Relaxed surfaces of HgPm4S2 (P63/mmc)

Miller indices refer to the conventional cell with roughly a = 4.0 Å, c = 27.9 Å. A slab's termination, or an adsorbate's site, needn't be the most stable one. Unless it was free, the lattice is the bulk crystal's, which may come from another functional.

A (0001) slab (2 Hg, 8 Pm and 4 S atoms, net moment 3.9 μB), relaxed in r2SCAN+rVV10:
14
Lattice="3.9434 0 0 -1.9717 3.4151 0 0 0 40.7672" pbc="T T F"
Pm 0 2.277 7.803
S 1.972 1.138 9.413
Pm 0 0 11.055
Hg 0 2.277 13.289
Pm 0 0 15.512
S 1.972 1.138 17.149
Pm 0 2.277 18.856
Pm 1.972 1.138 21.911
S 0 2.277 23.618
Pm 0 0 25.255
Hg 1.972 1.138 27.478
Pm 0 0 29.712
S 0 2.277 31.354
Pm 1.972 1.138 32.964

A (10-10) slab (6 Hg, 24 Pm and 12 S atoms, net moment 1.7 μB), relaxed in r2SCAN+rVV10:
42
Lattice="3.9434 0 0 0 28.3402 0 0 0 28.0021" pbc="T T F"
Pm 1.972 19.017 8.128
Pm 1.972 23.493 8.128
S 0 17.118 8.789
S 0 25.393 8.789
Hg 0 21.255 8.957
Pm 1.972 15.649 10.182
Pm 1.972 26.861 10.182
Pm 0 18.759 11.172
Hg 1.972 21.255 11.163
Pm 0 23.751 11.172
Pm 0 1.529 11.284
Pm 0 12.641 11.284
S 1.972 3.327 12.134
S 1.972 10.843 12.134
S 1.972 17.261 12.437
S 1.972 25.249 12.437
Hg 0 21.255 13.426
Pm 0 4.865 13.471
Pm 0 9.305 13.471
Pm 0 15.659 13.572
Pm 0 26.852 13.572
Pm 1.972 1.489 14.43
Pm 1.972 12.681 14.43
Pm 1.972 19.035 14.531
Pm 1.972 23.475 14.531
Hg 1.972 7.085 14.577
S 0 3.091 15.565
S 0 11.079 15.565
S 0 17.497 15.868
S 0 25.013 15.868
Pm 1.972 15.699 16.718
Pm 1.972 26.812 16.718
Pm 1.972 4.589 16.83
Hg 0 7.085 16.839
Pm 1.972 9.581 16.83
Pm 0 1.479 17.82
Pm 0 12.691 17.82
Hg 1.972 7.085 19.045
S 1.972 2.947 19.213
S 1.972 11.223 19.213
Pm 0 4.847 19.874
Pm 0 9.323 19.874

A (10-11) slab (8 Hg, 32 Pm and 16 S atoms, net moment 3.1 μB), relaxed in r2SCAN+rVV10:
56
Lattice="3.9434 0 0 1.9717 28.5452 0 0 0 32.998" pbc="T T F"
Pm 1.972 17.753 8.52
Pm 1.972 22.333 8.722
S 3.943 15.869 9.214
Hg 3.943 20.015 9.202
S 3.943 24.179 9.498
Pm 1.972 14.429 10.59
Pm 1.972 25.586 10.941
Hg 1.972 20.02 11.38
Pm 3.943 17.514 11.59
Pm 3.943 22.456 11.805
Pm 1.972 0.01 12.192
Pm 1.972 11.329 12.656
S 1.972 16.026 12.862
S 3.943 1.802 13.02
S 1.972 23.901 13.163
S 3.943 9.42 13.269
Hg 3.943 19.897 13.762
Pm 3.943 14.321 13.872
Pm 1.972 3.339 14.316
Pm 3.943 25.516 14.334
Pm 1.972 7.831 14.462
Pm 1.972 17.734 15.063
Pm 1.972 21.933 15.2
Hg 3.943 5.529 15.378
Pm 1.972 28.539 15.354
Pm 3.943 11.039 15.73
S 3.943 16.025 16.175
S 3.943 23.568 16.45
S 1.972 1.709 16.548
S 1.972 9.252 16.823
Pm 1.972 14.237 17.268
Hg 1.972 19.747 17.62
Pm 1.972 25.283 17.644
Pm 3.943 3.344 17.798
Pm 3.943 7.543 17.935
Pm 3.943 17.445 18.536
Pm 3.943 21.937 18.682
Pm 3.943 28.305 18.664
Pm 1.972 10.956 19.126
Hg 1.972 5.379 19.236
S 1.972 15.856 19.729
S 3.943 1.376 19.835
S 1.972 23.475 19.978
S 3.943 9.25 20.136
Pm 3.943 13.948 20.342
Pm 3.943 25.267 20.806
Pm 1.972 2.821 21.193
Pm 1.972 7.762 21.408
Hg 3.943 5.257 21.618
Pm 1.972 28.235 22.057
Pm 3.943 10.847 22.408
S 1.972 1.097 23.5
Hg 1.972 5.261 23.796
S 1.972 9.407 23.784
Pm 3.943 2.944 24.276
Pm 3.943 7.524 24.478

A (10-12) slab (8 Hg, 32 Pm and 16 S atoms, net moment 2.8 μB), relaxed in r2SCAN+rVV10:
56
Lattice="3.9434 0 0 0 29.1516 0 0 0 30.9736" pbc="T T F"
Pm 1.972 16.982 8.137
S 0 15.039 8.616
Pm 1.972 21.501 8.839
Hg 0 19.142 9.075
Pm 1.972 13.458 9.823
S 0 23.262 9.78
Pm 1.972 28.092 9.911
S 0 0.594 10.858
Pm 0 16.426 11.161
Hg 1.972 18.972 11.248
Pm 1.972 24.611 11.3
Pm 1.972 10.108 11.56
S 0 8.128 11.947
Pm 0 21.359 11.917
S 1.972 14.789 12.251
Pm 1.972 1.895 12.354
Pm 1.972 6.397 12.942
Pm 0 27.638 12.908
Pm 0 12.97 13.059
S 1.972 22.69 13.387
Hg 0 3.994 13.631
Hg 0 18.566 13.591
S 1.972 29.129 14.363
Pm 0 9.463 14.572
Pm 1.972 16.243 14.62
Pm 0 24.124 14.745
Pm 1.972 20.485 15.189
S 1.972 7.544 15.44
S 0 14.406 15.533
Pm 0 1.466 15.784
Pm 1.972 26.978 16.229
Pm 0 5.708 16.354
Pm 1.972 12.487 16.402
S 0 21.973 16.61
Hg 1.972 17.956 17.342
Hg 1.972 3.384 17.382
S 0 28.412 17.587
Pm 1.972 8.981 17.915
Pm 0 15.553 18.032
Pm 1.972 23.464 18.066
Pm 0 20.055 18.62
S 0 7.161 18.723
S 1.972 13.822 19.027
Pm 1.972 0.592 19.057
Pm 0 11.842 19.414
Hg 0 2.978 19.726
Pm 0 26.491 19.674
Pm 1.972 5.524 19.813
S 1.972 21.356 20.116
Pm 0 23.01 21.062
Pm 0 8.492 21.15
S 1.972 27.84 21.193
Hg 1.972 2.808 21.899
Pm 0 0.449 22.134
S 1.972 6.911 22.358
Pm 0 4.968 22.837
